Relaxed structures: amorphous SiO2/HfO2 with an oxide layer of 50% Li and 50% Zr

Each slab has the added oxide between SiO2 below and HfO2 above. Learned potentials melted, quenched and relaxed it. DFT then relaxed only its middle, for up to 12 steps.

A slab (Hf24Li4O106Si24Zr4), relaxed in r2SCAN:
162
Lattice="10.5 0 0 0 10.5 0 0 0 29" pbc="T T F"
O 5.676 0.878 5.463
O 5.989 3.707 5.595
O 4.788 8.552 5.679
O 7.83 5.786 5.871
O 5.156 6.067 6.226
Si 5.959 2.256 6.346
O -0.001 6.681 6.318
Si 5.198 10.013 6.282
Si 6.423 5.077 6.372
O 2.629 6.923 6.358
Si 4.192 7.309 6.585
O 2.158 2.069 6.74
O 1.403 4.589 6.735
Si 8.938 6.659 6.726
O 8.448 8.192 6.719
O 8.978 0.225 6.954
O 7.445 2.252 6.969
O 3.774 10.405 6.952
Si 1.363 6.176 7.058
O 10.113 2.678 7.261
O 6.44 9.789 7.303
O 4.737 2.256 7.445
Si 1.163 3.161 7.421
Si 3.377 1.341 7.535
Si 8.029 9.513 7.511
Si 8.837 1.728 7.566
O 6.666 4.734 7.965
O 8.926 6.031 8.236
O 4.245 7.67 8.183
O 1.363 6.406 8.686
O 6.693 7.176 8.806
Si 7.486 5.762 8.92
O 2.813 1.052 9.033
O 1.645 3.34 8.977
O 8.263 9.516 9.122
O 8.643 1.626 9.174
Si 5.213 7.354 9.423
Li 5.766 3.317 9.711
O 4.684 5.886 9.926
Si 8.872 0.231 10.04
Si 2.582 2.429 9.954
O 3.821 3.504 10.122
Si 1.048 6.598 10.278
O 7.676 5.252 10.413
O 10.36 10.316 10.509
O 10.005 6.312 10.7
O 5.313 8.281 10.708
O 1.225 8.103 10.82
Si 3.686 5.006 10.87
O 2.17 5.604 10.93
O 6.586 2.838 11.225
O 8.029 0.509 11.382
O 2.164 2.022 11.439
Si 8.602 6.087 11.489
Si 0.613 9.373 11.655
O 7.644 7.38 11.868
Si 7.569 1.948 12.059
Si 6.099 7.98 12.129
O 1.97 10.067 12.153
O 4.327 0.739 12.32
O 4.275 4.821 12.32
Si 2.716 0.928 12.545
O 8.974 2.608 12.539
O 6.325 9.491 12.637
Li 5.517 3.42 12.738
O 8.993 5.221 12.758
O 10.123 9.126 12.921
Li 8.222 9.646 12.888
O 5.235 7.17 13.171
Si 5.521 0.241 13.303
O 6.67 1.438 13.361
Si 9.605 3.84 13.396
O 0.719 3.792 13.501
O 2.492 1.29 14.071
Hf 4.49 5.607 14.239
O 6.075 4.531 14.362
O 3.167 4.169 14.574
O 7.992 9.861 14.838
O 5.136 10.399 14.806
O 9.075 3.874 14.891
Si 1.608 4.033 14.902
Zr 9.93 9.398 15.129
O 1.169 5.531 15.407
O 10.464 0.776 15.481
O 1.567 9.225 15.513
Li 9.681 5.552 15.787
Hf 1.982 0.709 15.903
O 5.606 2.301 15.909
Zr 7.248 3.973 15.883
O 3.89 6.793 15.947
Zr 6.694 0.473 16.036
O 1.259 2.832 15.974
O 10.085 7.528 16.032
O 8.065 1.979 16.245
O 7.773 6.01 16.18
Hf 1.586 7.215 16.43
Hf 9.905 2.231 16.952
O 9.09 9.534 17.239
Hf 8.181 7.596 17.316
O 6.212 9.201 17.251
O 9.514 4.137 17.37
O 3.465 0.894 17.478
O 3.162 3.847 17.47
O 6.088 4.211 17.537
Hf 4.702 2.622 17.632
Hf 4.663 7.686 17.601
O 2.825 8.532 17.695
O 1.027 0.504 17.878
O 1.371 6.193 18.126
O 6.184 1.236 18.271
O 6.51 7.01 18.403
O 9.333 1.575 18.734
O 9.252 6.845 18.699
O 4.234 6.295 18.937
Hf 2.591 10.077 18.924
Zr 2.679 4.901 19.007
Hf 9.812 10.233 19.012
Hf 9.778 5.018 19.117
Hf 6.129 5.208 19.232
Hf 6.288 10.071 19.177
O 4.5 9.238 19.525
O 4.592 3.756 19.641
O 8.037 9.279 19.635
O 0.964 3.96 19.67
O 7.943 4.316 19.662
O 0.969 9.2 19.682
O 2.742 5.136 21.289
O 6.24 5.139 21.289
O 9.733 5.14 21.29
O 2.741 10.386 21.29
O 6.241 10.39 21.291
O 9.734 10.391 21.291
O 2.746 2.61 21.481
O 6.246 2.613 21.487
O 9.745 2.615 21.487
O 2.747 7.861 21.483
O 6.247 7.863 21.487
O 9.744 7.865 21.487
Hf 0.996 3.727 21.774
Hf 4.495 3.728 21.774
Hf 7.994 3.73 21.776
Hf 0.996 8.977 21.774
Hf 4.497 8.977 21.775
Hf 7.994 8.98 21.778
Hf 2.746 1.141 22.874
Hf 6.245 1.142 22.877
Hf 9.745 1.144 22.876
Hf 2.746 6.39 22.872
Hf 6.246 6.39 22.876
Hf 9.745 6.393 22.875
O 0.992 5.098 23.242
O 4.495 5.097 23.245
O 7.99 5.1 23.249
O 0.992 10.348 23.244
O 4.496 10.348 23.246
O 0.998 2.289 23.3
O 4.494 2.289 23.301
O 7.997 2.292 23.302
O 0.998 7.538 23.3
O 4.495 7.539 23.301
O 7.997 7.542 23.303
O 7.991 10.351 23.251

A slab (Hf24Li4O106Si24Zr4), relaxed in r2SCAN:
162
Lattice="10.5 0 0 0 10.5 0 0 0 28" pbc="T T F"
O 1.223 1.496 5.217
O 0.797 4.043 5.21
O 8.543 4.627 5.186
O 10.306 6.548 5.208
O 5.775 4.204 5.447
O 3.434 2.932 5.501
O 0.224 9.252 5.546
Si 10.056 5 5.69
Si 1.808 2.898 5.826
Si 1.114 0.074 5.998
Si 7.151 4.893 6.01
O 6.842 6.506 6.042
O 2.092 7.518 6.038
Si 0.482 7.724 6.09
O 2.669 10.062 6.052
O 4.549 8.046 6.348
Si 4.738 3.371 6.404
Si 3.081 8.616 6.686
Si 5.918 7.465 6.979
O 5.706 2.26 7.174
O 10.038 4.964 7.322
O 0.391 0.531 7.366
O 1.788 3.089 7.463
O 7.397 4.171 7.457
O 6.677 8.809 7.461
O 8.363 1.619 7.552
O 4.088 4.281 7.6
O 0.072 7.45 7.666
Si 7.131 2.637 7.941
Si 9.507 0.617 8.174
Si 2.647 4.184 8.336
O 1.87 5.605 8.325
Si 0.286 5.98 8.346
O 5.611 6.534 8.271
O 2.691 8.867 8.251
O 8.942 9.605 8.279
Si 7.537 9.067 8.806
O 7.006 2.364 9.531
O 7.748 7.603 9.469
Si 6.597 6.49 9.601
O 9.599 1.05 9.842
O 10.15 5.937 9.838
Si 2.443 9.182 9.828
O 0.883 9.735 9.849
O 6.84 10.093 9.766
Li 5.534 0.737 9.945
O 9.345 3.489 9.915
O 2.709 3.73 9.858
O 7.483 5.19 9.957
O 3.409 0.021 10.243
Si 8.421 2.252 10.378
Si 9.008 4.972 10.53
Si 0.217 0.227 10.922
O 5.622 6.708 10.866
O 2.555 8.125 11.017
O 1.377 1.252 11.393
Si 2.973 3.76 11.447
Si 2.962 0.886 11.586
O 3.721 2.316 11.671
O 4.015 4.923 11.805
O 8.106 2.069 11.875
Li 0.968 7.356 11.954
O 9.034 4.931 12.114
Si 5.212 5.887 12.174
O 10.007 10.082 12.166
O 1.651 4.075 12.308
Li 3.873 8.7 12.409
O 3.358 0.017 12.879
O 6.355 5.097 13.072
O 4.955 7.023 13.363
Zr 8.398 3.391 13.462
O 10.25 2.774 13.643
Si 1.141 3.588 13.828
O 10.476 7.652 13.755
Zr 10.271 9.609 14.144
O 2.268 2.487 14.228
Si 6.257 6.287 14.293
O 7.607 7.119 14.258
O 7.261 2.011 14.386
Zr 3.278 0.947 14.813
O 1.044 4.8 14.902
O 5.211 0.005 15.048
O 8.645 4.652 15.031
O 8.638 9.926 15.03
O 1.568 10.151 15.011
Zr 9.392 6.544 15.103
Si 6.141 1.374 15.312
O 4.892 2.419 15.448
Li 3.725 6.84 15.425
O 5.428 5.752 15.545
O 10.207 8.387 16.513
O 7.819 6.366 16.727
O 3.355 8.441 16.694
O 6.805 0.874 16.759
O 3.027 3.22 16.842
O 3.117 5.73 16.804
O 3.197 0.499 16.86
O 10.208 3.242 16.897
Hf 4.79 4.274 16.929
O 10.3 5.819 16.889
O 6.735 8.737 16.936
O 10.315 0.413 17.004
O 6.748 3.612 17.031
Hf 1.413 4.43 17.102
Hf 1.487 9.684 17.108
Hf 8.538 9.748 17.069
Hf 8.554 4.448 17.22
Hf 4.981 9.65 17.218
Hf 3.289 7.028 18.344
Hf 6.878 7.151 18.332
Hf 3.149 1.877 18.431
Hf 10.218 1.853 18.418
Hf 10.248 7.117 18.433
Hf 6.746 2.025 18.475
O 1.502 8.185 18.487
O 4.892 2.951 18.57
O 5.114 5.658 18.566
O 4.991 8.178 18.629
O 8.609 8.306 18.621
O 1.44 2.967 18.697
O 8.511 2.998 18.744
O 1.574 0.385 18.831
O 5.037 0.418 18.797
O 8.412 0.479 18.776
O 1.497 5.659 18.826
O 8.561 5.682 18.924
O 3.268 1.548 20.495
O 6.773 1.549 20.495
O 10.261 1.552 20.5
O 3.277 6.803 20.5
O 6.772 6.801 20.504
O 10.271 6.804 20.509
O 3.272 4.275 20.686
O 6.771 4.274 20.695
O 10.268 4.278 20.698
O 3.268 9.523 20.694
O 6.771 9.521 20.696
O 10.266 9.523 20.701
Hf 1.517 0.14 20.983
Hf 5.02 0.137 20.977
Hf 8.517 0.141 20.984
Hf 1.522 5.394 20.984
Hf 5.022 5.392 20.983
Hf 8.519 5.393 20.99
Hf 3.27 2.805 22.076
Hf 6.768 2.801 22.081
Hf 10.267 2.805 22.084
Hf 3.27 8.054 22.087
Hf 6.769 8.053 22.09
Hf 10.269 8.057 22.094
O 5.02 1.509 22.446
O 1.517 1.513 22.451
O 8.515 1.51 22.457
O 1.522 3.954 22.506
O 5.016 3.951 22.507
O 8.517 3.952 22.514
O 1.528 6.762 22.459
O 5.02 6.759 22.46
O 8.518 6.761 22.466
O 1.519 9.205 22.514
O 5.019 9.203 22.51
O 8.517 9.204 22.518

A slab (Hf24Li4O106Si24Zr4), relaxed in r2SCAN:
162
Lattice="10.5 0 0 0 10.5 0 0 0 28" pbc="T T F"
O 4.267 8.167 5.016
O 4.216 2.88 5.144
O 5.078 5.465 5.07
O 3.462 0.288 5.259
O 1.594 2.156 5.538
O 9.48 2.924 5.456
O 6.843 3.628 5.508
Si 5.203 6.975 5.695
O 1.657 8.867 5.655
Si 3.172 1.799 5.815
Si 5.261 3.991 5.769
O 6.788 7.422 5.798
Si 3.259 9.254 5.766
O 10.28 0.239 5.891
O 8.656 5.58 5.979
O 9.494 8.159 6.027
Si 0.085 1.847 6.087
Si 8.335 3.964 6.083
Si 0.212 9.227 6.378
Si 8.275 7.118 6.459
O 4.516 6.729 7.135
O 3.715 9.208 7.337
O 3.427 1.845 7.426
O 4.916 3.97 7.382
O 0.013 2.103 7.689
O 8.313 3.641 7.664
O 0.502 9.185 7.997
O 8.092 7.309 8.079
Si 3.869 7.798 8.134
Si 4.4 2.756 8.355
Si 9.313 2.744 8.557
O 2.362 7.375 8.562
O 5.733 1.923 8.75
O 0.106 6.622 9.052
Si 0.938 8.028 9.058
O 8.412 1.654 9.248
O 5.998 5.843 9.263
Si 7.342 6.605 9.419
O 6.98 10.152 9.546
O 3.632 3.392 9.579
O 10.045 3.777 9.632
Si 6.891 1.256 9.678
O 4.266 8.228 9.73
Si 10.032 5.444 9.976
O 9.564 9.074 10.062
O 8.467 5.652 10.165
Li 4.775 5.214 10.376
O 1.605 8.712 10.446
Si 8.024 9.186 10.413
O 7.225 7.803 10.529
Li 0.276 10.253 10.707
Si 3.198 8.583 10.918
O 1.682 2.69 11.25
Si 3.208 3.206 11.156
O 6.927 1.674 11.287
O 0.438 5.349 11.307
Li 2.2 5.82 11.609
O 3.466 9.986 11.644
O 4.17 2.019 11.707
O 3.528 4.636 11.75
O 9.494 1.637 11.939
O 7.98 9.867 11.927
Zr 10.488 3.421 12.033
O 3.196 7.402 12.109
Si 8.056 0.947 12.219
Si 3.984 0.705 12.59
O 5.394 0.271 13.211
O 9.149 4.567 13.164
O 2.819 0.988 13.718
O 0.932 3.105 13.832
Si 3.368 7.375 13.763
O 8.024 0.828 13.897
Zr 7.99 5.976 14.017
O 7.532 7.915 14.123
O 4.626 8.268 14.149
O 6.223 5.111 14.205
O 0.408 0.621 14.427
O 3.642 5.898 14.438
O 1.968 7.989 14.363
Zr 6.183 9.425 14.412
Si 1.648 1.809 14.472
Si 9.318 0.908 14.898
Li 10.047 4.102 14.865
Si 4.82 4.827 14.918
O 4.315 3.283 14.989
O 9.232 2.351 15.597
O 9.168 5.854 15.602
Zr 0.827 9.063 15.587
O 9.288 10.041 15.802
O 2.026 2.159 15.996
O 5.316 10.172 16.055
O 5.008 5.02 16.571
O 1.81 10.138 16.822
Hf 3.697 2.89 16.854
O 10.416 8.076 17.082
O 2.588 7.795 17.233
O 5.124 7.815 17.329
Hf 3.943 9.573 17.339
O 2.641 4.537 17.411
O 7.73 4.463 17.378
O 7.614 0.896 17.485
O 7.945 7.965 17.538
Hf 8.848 2.659 17.556
Hf 9.049 6.159 17.578
Hf 3.857 6.267 17.684
O 10.229 4.106 17.785
O 3.612 1.054 17.857
Hf 9.044 9.782 17.882
O 10.203 1.256 18.054
O 5.327 2.837 18.347
Hf 1.566 0.771 18.727
Hf 1.236 7.97 18.821
Hf 6.23 1.014 18.897
Hf 1.292 4.537 18.904
Hf 6.454 4.457 18.892
O 0.068 6.293 18.929
Hf 6.437 7.929 18.871
O 5.294 9.737 18.912
O 5.246 6.072 19.131
O 0.084 9.6 19.147
O 2.112 2.678 19.306
O 7.785 6.15 19.336
O 2.624 9.56 19.327
O 7.717 2.697 19.38
O 2.554 6.221 19.359
O 7.725 9.692 19.416
O 1.333 0.92 21.001
O 6.582 0.917 21.002
O 1.332 4.418 21.003
O 6.58 4.419 21.003
O 1.332 7.919 21.001
O 6.583 7.915 21.001
O 3.86 0.919 21.202
O 9.112 0.916 21.201
O 3.86 4.422 21.201
O 9.11 4.413 21.202
O 3.861 7.92 21.2
O 9.111 7.917 21.199
Hf 2.75 2.67 21.486
Hf 7.999 2.665 21.487
Hf 2.749 6.171 21.486
Hf 8 6.166 21.486
Hf 2.75 9.668 21.486
Hf 8.001 9.667 21.486
Hf 0.088 0.915 22.589
Hf 5.335 0.917 22.589
Hf 0.086 4.414 22.589
Hf 5.335 4.419 22.59
Hf 0.085 7.915 22.588
Hf 5.337 7.917 22.588
O 1.383 2.666 22.959
O 4.19 2.671 23.014
O 6.63 2.667 22.958
O 9.442 2.664 23.014
O 1.384 6.169 22.96
O 4.192 6.171 23.013
O 6.634 6.17 22.961
O 9.443 6.165 23.011
O 1.383 9.667 22.959
O 4.192 9.668 23.013
O 6.632 9.67 22.958
O 9.442 9.665 23.013

A slab (Hf24Li4O106Si24Zr4), relaxed in r2SCAN:
162
Lattice="10.5 0 0 0 10.5 0 0 0 28" pbc="T T F"
O 6.141 0.869 5.013
O 4.824 8.987 5.134
O 6.362 3.542 5.24
O 5.346 5.989 5.192
O 8.602 1.873 5.3
O 3.577 0.885 5.634
Si 7.016 2.098 5.64
Si 4.957 0.007 5.742
O 0.947 1.643 5.774
O 10.083 3.88 5.763
O 9.335 6.486 5.824
Si 5.143 7.518 5.802
O 1.465 5.712 5.868
Si 9.977 2.309 6.109
Si 5.979 4.816 6.17
Si 10.425 5.354 6.32
O 6.708 7.78 6.282
O 1.809 9.721 6.426
Si 2.174 0.802 6.454
Si 7.979 6.825 6.7
O 3.753 7.246 6.665
O 7.331 5.355 6.889
Si 2.366 6.455 7.019
O 6.782 2.084 7.253
O 5.356 10.391 7.339
O 5.014 4.557 7.45
O 1.222 7.476 7.564
O 9.706 1.882 7.656
Si 1.21 9.049 7.774
O 10.347 5.186 7.935
O 8.545 7.534 8.02
O 10.334 9.829 8.049
Si 6.513 0.741 8.11
O 2.41 1.189 8.05
O 2.702 5.34 8.146
O 7.905 10.429 8.129
Si 9.359 0.531 8.49
Si 4.13 4.897 8.767
O 2.059 9.371 9.137
Si 2.763 0.297 9.379
O 4.016 3.403 9.445
Si 9.864 5.007 9.482
O 6.298 1.246 9.615
Si 8.197 7.423 9.565
O 8.518 5.86 9.878
O 6.671 7.91 9.865
O 4.235 10.34 9.888
O 9.558 3.518 9.983
O 4.446 5.927 9.977
O 9.558 0.952 10.057
O 0.587 5.62 10.354
O 2.382 1.436 10.467
O 9.131 8.371 10.512
Si 3.461 2.626 10.736
Si 5.385 0.59 10.76
Si 9.575 2.271 11.041
Si 6.248 8.345 11.384
Si 4.059 6.4 11.514
O 4.689 1.848 11.555
O 6.205 9.968 11.598
O 2.73 3.71 11.651
O 4.754 7.872 11.711
Si 0.953 6.087 11.84
O 2.464 6.66 11.771
O 0.411 2.442 11.977
O 8.359 2.248 12.099
Si 9.03 8.114 12.122
O 7.414 7.529 12.279
O 10.261 7.062 12.431
O 4.789 5.493 12.604
Si 1.517 3.364 12.716
O 0.84 4.875 12.941
O 9.038 9.302 13.145
Li 4.251 3.147 13.598
O 8.316 4.882 13.78
Zr 6.431 5.476 13.88
Zr 8.083 2.809 14.019
O 2.269 2.873 14.01
O 6.09 3.606 14.054
Li 9.813 5.944 14.063
O 6.485 8.924 14.784
O 9.833 2.671 15.131
Zr 8.526 9.191 15.131
O 7.13 1.483 15.18
O 3.224 0.069 15.296
Li 1.1 3.371 15.303
O 9.679 7.434 15.306
O 10.107 10.386 15.309
Zr 4.637 9.081 15.442
O 3.317 7.56 15.49
Li 1.401 9.761 15.508
O 6.256 6.119 15.736
Hf 9.914 1.321 16.638
O 5.106 0.013 16.915
O 8.223 0.1 16.919
Hf 3.178 1.286 16.896
O 1.856 2.994 16.934
O 1.286 0.572 17.116
Hf 6.643 1.477 17.136
O 4.857 2.627 17.111
Hf 10.098 7.143 17.235
O 8.238 8.219 17.176
O 1.302 8.42 17.151
O 8.323 2.68 17.303
O 4.954 7.978 17.326
Hf 2.906 7.059 17.372
O 1.117 5.814 17.517
Hf 6.775 6.803 17.489
O 8.71 5.724 17.701
O 3.502 5.278 18.15
Hf 1.584 4.067 18.53
O 3.208 0.143 18.625
O 6.405 5.232 18.611
Hf 4.858 3.892 18.71
Hf 8.287 4.036 18.713
Hf 1.278 9.734 18.71
O 10 0.265 18.79
Hf 4.95 9.482 18.753
Hf 8.341 9.59 18.75
O 6.618 0.186 18.899
O 10.218 3.378 19.081
O 3.086 8.133 19.14
O 10.089 8.169 19.116
O 6.61 2.809 19.188
O 6.652 8.112 19.219
O 3.126 2.902 19.252
O 1.38 4.088 20.842
O 4.874 4.091 20.84
O 8.382 4.088 20.839
O 1.379 9.337 20.837
O 4.874 9.34 20.837
O 8.382 9.338 20.834
O 1.383 1.561 21.031
O 4.882 1.565 21.031
O 8.383 1.563 21.032
O 1.385 6.81 21.033
O 4.881 6.814 21.032
O 8.384 6.812 21.026
Hf 3.132 2.682 21.324
Hf 6.633 2.68 21.323
Hf 10.134 2.679 21.324
Hf 3.132 7.931 21.323
Hf 6.634 7.93 21.318
Hf 10.134 7.929 21.319
Hf 1.382 0.093 22.422
Hf 4.881 0.096 22.421
Hf 8.383 0.092 22.42
Hf 1.383 5.345 22.426
Hf 4.882 5.347 22.423
Hf 8.384 5.346 22.419
O 6.632 1.244 22.849
O 3.131 4.055 22.796
O 6.631 4.055 22.791
O 10.133 4.052 22.794
O 6.635 6.496 22.846
O 10.131 6.495 22.849
O 3.13 9.304 22.792
O 6.632 9.304 22.786
O 10.132 9.301 22.789
O 3.133 1.246 22.85
O 10.133 1.243 22.851
O 3.135 6.497 22.853

A slab (Hf24Li4O106Si24Zr4), relaxed in r2SCAN:
162
Lattice="10.5 0 0 0 10.5 0 0 0 28" pbc="T T F"
O 1.266 4.502 5.174
O 0.423 7.21 5.282
O 9.204 5.132 5.351
O 2.024 1.841 5.499
O 6.231 4.824 5.539
O 7.524 7.031 5.608
O 1.295 9.807 5.567
Si 0.225 5.643 5.739
O 9.134 9.117 5.722
O 6.347 9.361 5.689
O 3.734 3.728 5.883
Si 7.704 5.474 5.945
Si 2.143 3.384 6.003
Si 0.193 8.676 6.007
O 3.873 10.435 6.091
Si 2.305 0.413 6.233
Si 7.675 8.526 6.169
Si 4.957 4.532 6.567
Si 5.14 9.681 6.764
O 4.251 5.845 7.206
O 0.579 5.734 7.332
O 1.551 3.405 7.545
O 7.866 5.01 7.494
O 4.654 8.32 7.503
O 0.396 8.59 7.599
O 2.048 0.667 7.817
O 5.615 3.677 7.784
O 7.579 8.41 7.795
O 5.914 10.472 7.966
O 7.849 2.363 8.233
Si 7.139 3.821 8.313
Si 4.088 7.032 8.293
Si 1.022 4.642 8.457
O 2.556 7.418 8.644
Si 7.001 9.549 8.789
Si 1.189 8.236 8.947
O 8.36 10.395 8.95
Si 1.3 0.687 9.258
O 10.351 1.461 9.324
Si 8.641 1.413 9.397
O 10.276 4.617 9.516
O 2.274 4.921 9.469
O 5.071 6.709 9.539
O 0.102 7.31 9.724
O 1.332 9.626 9.76
O 7.154 4.224 9.86
O 6.338 9.175 10.184
O 2.261 1.451 10.362
Si 10.137 5.975 10.491
O 8.087 1.565 10.881
Si 2.271 5.178 11.076
O 8.666 5.971 11.097
Si 5.058 6.516 11.148
O 3.956 10.03 11.249
Si 7.551 4.759 11.325
O 3.489 6.177 11.409
Li 0.859 2.657 11.522
Si 5.479 9.449 11.521
O 0.847 5.824 11.578
Si 3.053 0.832 11.684
O 6.137 5.509 11.762
O 2.365 3.886 11.992
O 5.165 7.906 11.992
O 4.047 1.818 12.434
O 8.082 3.711 12.388
O 1.829 0.55 12.704
Li 3.284 7.884 12.712
O 6.302 10.205 12.66
O 9.801 0.966 12.999
Hf 7.842 1.519 12.951
O 6.169 2.467 13.609
Si 0.698 1.203 13.745
O 0.818 2.877 13.846
Si 4.666 2.101 13.938
O 2.823 6.426 13.919
Zr 2.378 4.437 14.031
Li 7.068 4.041 14.17
O 3.882 8.755 14.377
O 3.939 3.432 14.542
O 7.582 0.192 14.795
O 8.448 2.512 14.762
O 8.374 5.262 14.795
Zr 6.129 9.305 14.803
O 4.468 0.858 14.959
Li 2.834 10.221 15.041
O 1.076 0.566 15.144
Si 3.405 7.379 15.124
Zr 9.805 3.966 15.174
O 7.299 7.827 15.174
O 0.999 5.136 15.292
O 4.761 6.694 15.633
O 2.334 7.583 16.348
Hf 8.262 1.29 16.409
Hf 7.992 6.391 16.411
O 10.091 2.484 16.645
O 5.77 9.726 16.753
O 6.341 1.881 16.875
O 2.8 2.221 16.909
O 6.441 4.726 16.94
O 9.666 4.965 17.024
O 2.798 10.176 17.009
O 9.59 7.466 17.094
O 9.707 10.429 17.088
Zr 1.1 0.994 17.235
Hf 4.503 0.983 17.176
O 2.913 5.116 17.223
Hf 1.008 6.127 17.254
Hf 4.889 5.97 17.48
O 6.7 7.111 17.823
O 8.23 2.207 18.382
Hf 9.835 8.943 18.446
Hf 6.474 3.349 18.474
Hf 2.837 3.507 18.507
O 4.343 7.611 18.542
Hf 2.733 8.791 18.473
Hf 9.761 3.541 18.557
O 1.097 7.621 18.629
Hf 6.126 8.847 18.558
O 4.595 2.347 18.666
O 1.042 2.364 18.757
O 0.998 4.887 18.919
O 7.97 9.638 18.948
O 1.029 10.124 18.936
O 4.513 10.155 18.978
O 4.653 4.744 19.055
O 8.054 4.666 19.08
O 2.788 3.614 20.647
O 9.787 3.609 20.648
O 2.783 8.86 20.647
O 6.291 3.606 20.65
O 6.289 8.856 20.652
O 9.779 8.859 20.651
O 2.788 0.884 20.849
O 2.786 6.136 20.833
O 6.285 6.13 20.841
O 9.783 6.134 20.837
O 6.288 0.881 20.856
O 9.786 0.884 20.851
Hf 1.034 5.019 21.125
Hf 4.534 5.017 21.131
Hf 8.035 5.015 21.131
Hf 1.035 10.27 21.136
Hf 4.536 10.27 21.143
Hf 8.037 10.267 21.144
Hf 2.788 2.356 22.233
Hf 6.289 2.352 22.238
Hf 9.79 2.355 22.235
Hf 2.784 7.6 22.226
Hf 6.286 7.597 22.231
Hf 9.784 7.598 22.229
O 1.037 3.645 22.598
O 4.535 3.643 22.603
O 8.04 3.642 22.605
O 1.031 8.889 22.602
O 4.53 8.888 22.605
O 8.033 8.886 22.611
O 1.039 1.204 22.664
O 4.537 1.204 22.669
O 8.039 1.202 22.672
O 1.036 6.449 22.653
O 4.532 6.448 22.657
O 8.034 6.446 22.657

A slab (Hf24Li4O106Si24Zr4), relaxed in r2SCAN:
162
Lattice="10.5 0 0 0 10.5 0 0 0 28" pbc="T T F"
O 4.432 2.27 5.143
O 1.666 3.479 5.26
O 6.175 0.134 5.428
O 9.395 3.806 5.487
O 7.003 2.709 5.561
O 8.606 9.774 5.812
Si 5.783 1.675 5.87
Si 3.135 2.977 5.876
O 7.207 5.324 6.103
O 6.801 7.912 6.085
O 0.163 8.031 6.135
Si 0.353 3.848 6.211
Si 7.929 3.869 6.214
Si 7.053 9.508 6.255
O 0.58 0.2 6.368
O 3.737 4.37 6.441
O 2.503 6.864 6.588
Si 10.016 9.482 6.551
O 0.433 5.36 6.828
O 2.725 1.775 6.881
Si 6.63 6.561 6.99
Si 0.928 6.899 7.041
Si 3.577 5.791 7.187
O 5.041 6.431 7.279
Si 1.262 1.297 7.371
O 0.365 2.667 7.358
O 5.627 1.62 7.505
O 8.175 3.65 7.8
O 6.676 9.743 7.827
O 9.646 9.429 8.12
O 7.392 6.573 8.435
Si 6.426 0.661 8.562
O 2.892 5.455 8.618
O 0.65 7.372 8.596
O 1.536 0.612 8.8
O 7.923 1.244 8.825
Si 10.113 8.344 9.305
Li 9.511 0.58 9.398
Si 8.179 3.071 9.354
Si 8.046 6.165 9.825
O 5.671 0.329 9.918
O 8.791 4.729 9.911
O 9.027 7.442 10.044
O 6.706 3.192 10.095
Si 3.02 6.142 10.124
O 2.186 2.816 10.162
Si 1.985 1.22 10.265
O 9.319 2.307 10.33
O 4.586 6.333 10.448
O 2.437 7.617 10.486
O 0.346 9.099 10.523
O 3.304 0.524 10.823
O 2.225 5.178 11.133
O 7.071 6.268 11.09
Si 4.853 0.566 11.263
O 0.756 0.998 11.302
Si 1.362 8.252 11.525
Si 1.993 3.654 11.58
Li 9.855 5.137 11.566
Si 10.103 2.062 11.733
Si 6.324 3.263 11.681
Si 5.592 6.054 11.679
O 5.379 1.936 11.996
O 0.35 3.516 11.972
O 5.34 4.498 12.055
O 0.488 7.04 12.197
O 5.09 9.901 12.334
O 7.639 3.445 12.556
O 1.961 9.146 12.693
O 2.781 3.081 12.782
O 9.36 1.486 13.037
O 5.478 7.019 12.965
O 9.587 5.445 13.544
Li 4.118 2.213 13.554
Si 0.342 6.428 13.708
Zr 5.575 8.785 13.821
O 1.708 5.6 14.098
Zr 8.801 3.664 14.232
Li 1.857 2.579 14.328
O 7.36 9.514 14.288
O 3.02 0.954 14.44
Zr 2.142 9.836 14.58
Zr 8.708 0.435 14.826
O 0.264 7.564 14.828
O 3.913 8.682 14.983
O 7.536 2.001 15.075
O 10.489 2.889 15.102
O 0.123 10.147 15.157
O 2.894 3.789 15.636
Si 2.081 5.202 15.614
O 7.958 4.39 15.818
O 2.819 6.365 16.527
Hf 10.389 8.549 16.51
O 0.797 5.015 16.627
O 1.957 9.049 16.729
O 8.606 9.615 16.651
O 9.125 1.513 16.904
O 5.614 6.984 16.941
O 5.617 9.527 16.862
O 1.949 1.379 16.972
Hf 7.47 2.862 17.049
O 8.922 7.121 17.014
Hf 3.883 8.21 17.022
O 5.476 1.992 17.075
Hf 0.335 2.844 17.103
Hf 3.55 2.731 17.294
Hf 7.201 8.275 17.385
O 9.347 3.767 18.061
O 4.091 4.432 18.146
O 1.847 3.575 18.321
O 6.987 4.475 18.253
Hf 5.503 0.371 18.445
Hf 2.058 5.536 18.428
Hf 8.929 5.642 18.426
O 0.103 9.473 18.405
Hf 1.888 0.06 18.473
Hf 8.992 0.281 18.524
Hf 5.5 5.705 18.521
O 3.737 9.609 18.512
O 7.303 1.62 18.89
O 0.291 6.486 18.913
O 3.677 6.91 18.909
O 7.237 9.598 18.855
O 0.23 1.473 18.965
O 3.737 1.54 18.978
O 7.271 6.913 18.991
O 1.996 0.388 20.609
O 5.497 0.391 20.608
O 9.004 0.387 20.609
O 1.995 5.637 20.61
O 5.494 5.64 20.608
O 9.003 5.639 20.609
O 1.995 2.916 20.805
O 5.492 2.919 20.802
O 8.993 2.916 20.807
O 1.992 8.166 20.808
O 5.492 8.167 20.805
O 8.989 8.165 20.807
Hf 0.244 1.803 21.092
Hf 3.743 1.804 21.092
Hf 7.242 1.806 21.093
Hf 0.241 7.053 21.095
Hf 3.741 7.055 21.094
Hf 7.24 7.054 21.095
Hf 1.995 4.389 22.194
Hf 5.493 4.39 22.192
Hf 8.996 4.389 22.193
Hf 1.993 9.64 22.194
Hf 5.492 9.64 22.194
Hf 8.993 9.639 22.194
O 0.245 0.433 22.567
O 3.742 0.435 22.565
O 7.245 0.434 22.563
O 0.244 3.243 22.616
O 3.745 3.244 22.618
O 7.241 3.244 22.618
O 0.245 5.684 22.569
O 3.743 5.685 22.567
O 7.244 5.683 22.564
O 0.24 8.493 22.619
O 3.743 8.495 22.619
O 7.238 8.493 22.621
